Relaxed structures from a DFT study of the etch step (*O)SiF3 + F(g) → *O• + SiF4(g) (F• breaking the last Si-O back bond, from the Si side; once the site has reacted with 2 HF) on α-cristobalite SiO2(101) with 4.9 F per nm²

They can include metastable forms and reference structures, such as a clean host or a free molecule. Learned potentials proposed many of the starting structures, and made any amorphous part.

A slab (F11H10O56Si32, net moment 1 μB), relaxed in r2SCAN+rVV10 with the first 40 atoms held:
109
Lattice="12.8567 0 0 -2.0524 12.6918 0 0 0 25" pbc="T T F"
H 7.08 2.814 6
H 3.353 5.987 6
H -0.375 9.16 6
H 8.755 12.333 6
H 1.73 0.184 6.474
H 10.859 3.357 6.474
H 7.132 6.53 6.474
H 3.405 9.703 6.474
O 5.86 1.102 7.332
O 2.133 4.275 7.332
O 11.262 7.448 7.332
O 7.535 10.621 7.332
Si 6.589 2.542 7.355
Si 2.862 5.715 7.355
Si -0.866 8.888 7.355
Si 8.264 12.061 7.355
Si 2.254 0.295 7.843
O 9.267 0.518 7.774
Si 11.383 3.467 7.843
O 5.539 3.691 7.774
Si 7.656 6.64 7.843
O 1.812 6.864 7.774
Si 3.929 9.813 7.843
O 10.941 10.037 7.774
O 0 2.816 7.898
O 9.129 5.989 7.898
O 5.402 9.162 7.898
O 1.675 12.335 7.898
Si 5.232 0.017 8.345
O 2.383 1.84 8.29
Si 1.505 3.19 8.345
O 11.512 5.013 8.29
Si 10.634 6.363 8.345
O 7.785 8.186 8.29
Si 6.907 9.536 8.345
O 4.058 11.358 8.29
O 7.806 2.577 8.414
O 4.078 5.75 8.414
O 0.351 8.923 8.414
O 9.481 12.096 8.414
Si 9.102 1.721 8.836
Si 5.377 4.892 8.844
Si 1.65 8.065 8.845
Si 10.779 11.238 8.845
O 10.407 2.673 8.868
O 6.68 5.848 8.865
O 2.955 9.018 8.865
O -0.775 12.193 8.865
O 5.288 0.652 9.83
O 1.528 3.806 9.838
O 10.65 6.964 9.847
O 6.937 10.179 9.828
O 8.888 1.124 10.318
O 5.18 4.298 10.328
O 1.451 7.475 10.331
O 10.581 10.641 10.329
Si 4.736 0.441 11.337
O 0.249 2.087 11.343
Si 0.983 3.528 11.332
Si 10.137 6.658 11.347
Si 6.448 9.896 11.335
O 9.449 5.192 11.363
O 5.692 8.465 11.36
O 2.021 11.653 11.375
O 3.575 1.542 11.642
O -0.068 4.685 11.736
O 5.443 11.113 11.749
O 10.992 0.584 11.811
Si 9.518 1.226 11.789
Si 5.781 4.437 11.822
Si 2.083 7.625 11.813
O 9.063 7.776 11.793
O -0.13 10.169 11.813
Si -1.625 10.769 11.805
O 7.258 3.785 11.885
O 3.558 6.972 11.856
O 5.939 5.99 12.247
O 2.236 9.174 12.24
Si 12.483 0.957 12.304
O 9.605 2.743 12.337
Si 8.758 4.121 12.349
Si 5.058 7.332 12.312
Si 1.363 10.527 12.306
O -1.535 12.315 12.265
H 6.777 0.598 12.445
O 2.186 3.596 12.401
O 11.365 6.751 12.388
O 7.694 9.911 12.355
O 5.813 0.699 12.492
H 5.216 11.156 12.688
O 8.489 0.448 12.822
Si 3.488 2.709 12.759
O 4.784 3.663 12.815
Si -0.191 5.895 12.798
O 1.116 6.832 12.827
Si 8.964 9.034 12.803
O 10.306 9.916 12.808
F 12.441 1.513 13.773
F 8.774 4.703 13.807
F 5.065 7.886 13.786
F 1.328 11.034 13.793
F 3.29 2.086 14.183
F -0.392 5.315 14.24
F 8.721 8.524 14.266
F 5.883 11.028 14.629
F 8.36 11.711 14.591
Si 7.02 11.8 15.389
F 8.669 0.597 15.608
F 7.214 11.118 16.775

A slab (F11H10O56Si32, net moment 1 μB), relaxed in r2SCAN+rVV10 with the first 40 atoms held:
109
Lattice="12.8567 0 0 -2.0524 12.6918 0 0 0 25" pbc="T T F"
H 7.08 2.814 6
H 3.353 5.987 6
H -0.375 9.16 6
H 8.755 12.333 6
H 1.73 0.184 6.474
H 10.859 3.357 6.474
H 7.132 6.53 6.474
H 3.405 9.703 6.474
O 5.86 1.102 7.332
O 2.133 4.275 7.332
O 11.262 7.448 7.332
O 7.535 10.621 7.332
Si 6.589 2.542 7.355
Si 2.862 5.715 7.355
Si -0.866 8.888 7.355
Si 8.264 12.061 7.355
Si 2.254 0.295 7.843
O 9.267 0.518 7.774
Si 11.383 3.467 7.843
O 5.539 3.691 7.774
Si 7.656 6.64 7.843
O 1.812 6.864 7.774
Si 3.929 9.813 7.843
O 10.941 10.037 7.774
O 0 2.816 7.898
O 9.129 5.989 7.898
O 5.402 9.162 7.898
O 1.675 12.335 7.898
Si 5.232 0.017 8.345
O 2.383 1.84 8.29
Si 1.505 3.19 8.345
O 11.512 5.013 8.29
Si 10.634 6.363 8.345
O 7.785 8.186 8.29
Si 6.907 9.536 8.345
O 4.058 11.358 8.29
O 7.806 2.577 8.414
O 4.078 5.75 8.414
O 0.351 8.923 8.414
O 9.481 12.096 8.414
Si 9.099 1.716 8.846
Si 5.377 4.89 8.848
Si 1.65 8.065 8.844
Si 10.78 11.238 8.845
O 10.406 2.669 8.868
O 6.682 5.844 8.865
O 2.955 9.018 8.865
O -0.776 12.195 8.865
O 5.252 0.654 9.827
O 1.55 3.844 9.821
O 10.666 7.001 9.83
O 6.932 10.18 9.827
O 8.888 1.12 10.338
O 5.186 4.297 10.337
O 1.456 7.473 10.332
O 10.591 10.642 10.332
Si 4.705 0.374 11.323
O 0.35 2.113 11.335
Si 1.043 3.57 11.326
O 9.4 5.303 11.344
Si 10.141 6.739 11.332
O 5.818 8.289 11.254
Si 6.385 9.808 11.295
O 1.935 11.611 11.309
O 11.081 0.631 11.743
O 3.591 1.478 11.731
O -0.029 4.698 11.749
O 5.196 10.846 11.663
Si 9.61 1.284 11.768
O 7.309 3.758 11.839
Si 5.819 4.378 11.825
O 3.578 6.969 11.836
Si 2.1 7.62 11.808
O 9.097 7.893 11.756
Si -1.639 10.787 11.816
O -0.178 10.105 11.881
H 6.766 0.214 12.149
O 9.729 2.836 12.19
O 2.24 9.171 12.237
O -1.46 12.339 12.229
Si 12.562 0.983 12.272
Si 8.803 4.151 12.29
O 5.929 5.91 12.326
Si 5.095 7.277 12.276
Si 1.33 10.499 12.297
O 5.889 0.52 12.407
O 2.274 3.64 12.364
O 11.378 6.779 12.367
O 7.59 9.942 12.37
H 4.82 10.756 12.546
Si 3.513 2.695 12.788
O 4.871 3.553 12.823
Si -0.185 5.919 12.795
O 1.134 6.839 12.832
Si 8.907 9.111 12.8
O 10.21 10.051 12.834
O 8.723 0.484 12.868
F 12.486 1.523 13.747
F 5.102 7.956 13.699
F 8.813 4.662 13.776
F 1.354 11.056 13.767
F 3.251 2.137 14.228
F -0.412 5.349 14.236
F 8.685 8.541 14.242
Si 6.774 12.523 14.328
F 5.691 11.397 14.445
F 8.199 11.93 14.573
F 8.533 0.938 15.404
F 6.686 12.187 17.118

A slab (F7H10O56Si31, net moment 1 μB), relaxed in r2SCAN+rVV10 with the first 40 atoms held:
104
Lattice="12.8567 0 0 -2.0524 12.6918 0 0 0 25" pbc="T T F"
H 7.08 2.814 6
H 3.353 5.987 6
H -0.375 9.16 6
H 8.755 12.333 6
H 1.73 0.184 6.474
H 10.859 3.357 6.474
H 7.132 6.53 6.474
H 3.405 9.703 6.474
O 5.86 1.102 7.332
O 2.133 4.275 7.332
O 11.262 7.448 7.332
O 7.535 10.621 7.332
Si 6.589 2.542 7.355
Si 2.862 5.715 7.355
Si -0.866 8.888 7.355
Si 8.264 12.061 7.355
Si 2.254 0.295 7.843
O 9.267 0.518 7.774
Si 11.383 3.467 7.843
O 5.539 3.691 7.774
Si 7.656 6.64 7.843
O 1.812 6.864 7.774
Si 3.929 9.813 7.843
O 10.941 10.037 7.774
O 0 2.816 7.898
O 9.129 5.989 7.898
O 5.402 9.162 7.898
O 1.675 12.335 7.898
Si 5.232 0.017 8.345
O 2.383 1.84 8.29
Si 1.505 3.19 8.345
O 11.512 5.013 8.29
Si 10.634 6.363 8.345
O 7.785 8.186 8.29
Si 6.907 9.536 8.345
O 4.058 11.358 8.29
O 7.806 2.577 8.414
O 4.078 5.75 8.414
O 0.351 8.923 8.414
O 9.481 12.096 8.414
Si 9.104 1.718 8.848
Si 5.377 4.893 8.844
Si 1.649 8.065 8.845
Si 10.778 11.238 8.845
O 10.407 2.674 8.863
O 6.681 5.845 8.865
O 2.951 9.02 8.865
O -0.774 12.193 8.865
O 5.26 0.642 9.839
O 1.531 3.814 9.836
O 10.672 7.004 9.827
O 6.932 10.162 9.83
O 8.905 1.136 10.337
O 5.178 4.296 10.33
O 1.443 7.473 10.331
O 10.582 10.65 10.333
Si 4.691 0.375 11.318
O 0.17 2.137 11.309
Si 0.94 3.556 11.314
O 9.278 5.36 11.29
Si 10.077 6.765 11.306
O 5.569 8.505 11.308
Si 6.325 9.94 11.316
O 1.902 11.639 11.329
O -0.086 4.734 11.705
O 9.062 7.953 11.688
O 5.279 11.101 11.717
Si 9.485 1.337 11.835
O 3.682 1.556 11.767
Si 5.764 4.488 11.825
Si 2.031 7.633 11.829
Si -1.69 10.829 11.83
O 7.225 3.809 11.947
O 3.497 6.967 11.922
O -0.219 10.172 11.927
O 10.933 0.638 11.962
O 9.664 2.913 12.165
O 5.917 6.048 12.203
O 2.175 9.186 12.243
H 5.693 11.822 12.229
O -1.55 12.39 12.222
Si 12.454 1.021 12.323
Si 8.745 4.223 12.294
Si 5.008 7.375 12.303
Si 1.298 10.526 12.332
O 2.146 3.573 12.389
O 11.273 6.759 12.389
O 7.547 9.961 12.378
O 5.842 0.543 12.485
Si 3.474 2.777 12.816
O 4.755 3.744 12.839
Si -0.267 5.922 12.785
O 1.027 6.874 12.833
Si 8.863 9.132 12.775
O 10.161 10.083 12.84
O 8.497 0.608 12.892
H 7.586 0.941 12.962
F 12.544 1.595 13.783
F 8.83 4.774 13.764
F 5.07 7.916 13.778
F 1.349 11.096 13.794
F -0.465 5.309 14.213
F 8.667 8.504 14.198
F 3.284 2.192 14.255

A slab (F7H10O56Si31, net moment 1 μB), relaxed in r2SCAN+rVV10 with the first 40 atoms held:
104
Lattice="12.8567 0 0 -2.0524 12.6918 0 0 0 25" pbc="T T F"
H 7.08 2.814 6
H 3.353 5.987 6
H -0.375 9.16 6
H 8.755 12.333 6
H 1.73 0.184 6.474
H 10.859 3.357 6.474
H 7.132 6.53 6.474
H 3.405 9.703 6.474
O 5.86 1.102 7.332
O 2.133 4.275 7.332
O 11.262 7.448 7.332
O 7.535 10.621 7.332
Si 6.589 2.542 7.355
Si 2.862 5.715 7.355
Si -0.866 8.888 7.355
Si 8.264 12.061 7.355
Si 2.254 0.295 7.843
O 9.267 0.518 7.774
Si 11.383 3.467 7.843
O 5.539 3.691 7.774
Si 7.656 6.64 7.843
O 1.812 6.864 7.774
Si 3.929 9.813 7.843
O 10.941 10.037 7.774
O 0 2.816 7.898
O 9.129 5.989 7.898
O 5.402 9.162 7.898
O 1.675 12.335 7.898
Si 5.232 0.017 8.345
O 2.383 1.84 8.29
Si 1.505 3.19 8.345
O 11.512 5.013 8.29
Si 10.634 6.363 8.345
O 7.785 8.186 8.29
Si 6.907 9.536 8.345
O 4.058 11.358 8.29
O 7.806 2.577 8.414
O 4.078 5.75 8.414
O 0.351 8.923 8.414
O 9.481 12.096 8.414
Si 9.103 1.721 8.836
Si 5.377 4.892 8.844
Si 1.65 8.066 8.844
Si 10.779 11.238 8.844
O 10.407 2.675 8.867
O 6.681 5.847 8.866
O 2.955 9.017 8.865
O -0.775 12.192 8.865
O 5.285 0.647 9.834
O 1.523 3.812 9.836
O 10.653 6.968 9.844
O 6.949 10.162 9.835
O 8.895 1.127 10.32
O 5.174 4.3 10.327
O 1.444 7.476 10.33
O 10.573 10.64 10.327
Si 4.7 0.433 11.328
O 0.204 2.113 11.326
Si 0.958 3.545 11.324
Si 10.11 6.685 11.337
Si 6.417 9.909 11.333
O 1.94 11.664 11.346
O 9.396 5.231 11.354
O 5.643 8.486 11.366
O 3.564 1.562 11.62
O -0.082 4.715 11.718
O 9.049 7.829 11.748
O 5.421 11.152 11.67
Si 9.497 1.251 11.803
Si 5.759 4.448 11.825
Si 2.057 7.639 11.817
Si -1.659 10.786 11.811
O 10.965 0.594 11.865
O 7.234 3.791 11.907
O 3.527 6.977 11.882
O -0.177 10.155 11.856
O 5.915 6.004 12.241
O 2.214 9.194 12.228
O -1.545 12.34 12.24
Si 12.47 0.979 12.304
O 9.598 2.779 12.32
Si 8.737 4.147 12.347
Si 5.031 7.343 12.321
Si 1.324 10.535 12.304
O 2.154 3.595 12.402
O 11.323 6.759 12.397
O 7.631 9.916 12.393
O 5.762 0.598 12.514
H 6.732 0.654 12.462
H 5.049 11.219 12.556
Si 3.463 2.715 12.749
O 8.434 0.514 12.83
O 4.757 3.673 12.812
Si -0.222 5.912 12.793
O 1.074 6.863 12.829
Si 8.925 9.05 12.8
O 10.239 9.975 12.819
F 12.476 1.536 13.773
F 8.768 4.724 13.807
F 5.051 7.891 13.796
F 1.325 11.056 13.787
F 3.271 2.077 14.167
F -0.415 5.315 14.228
F 8.721 8.479 14.244
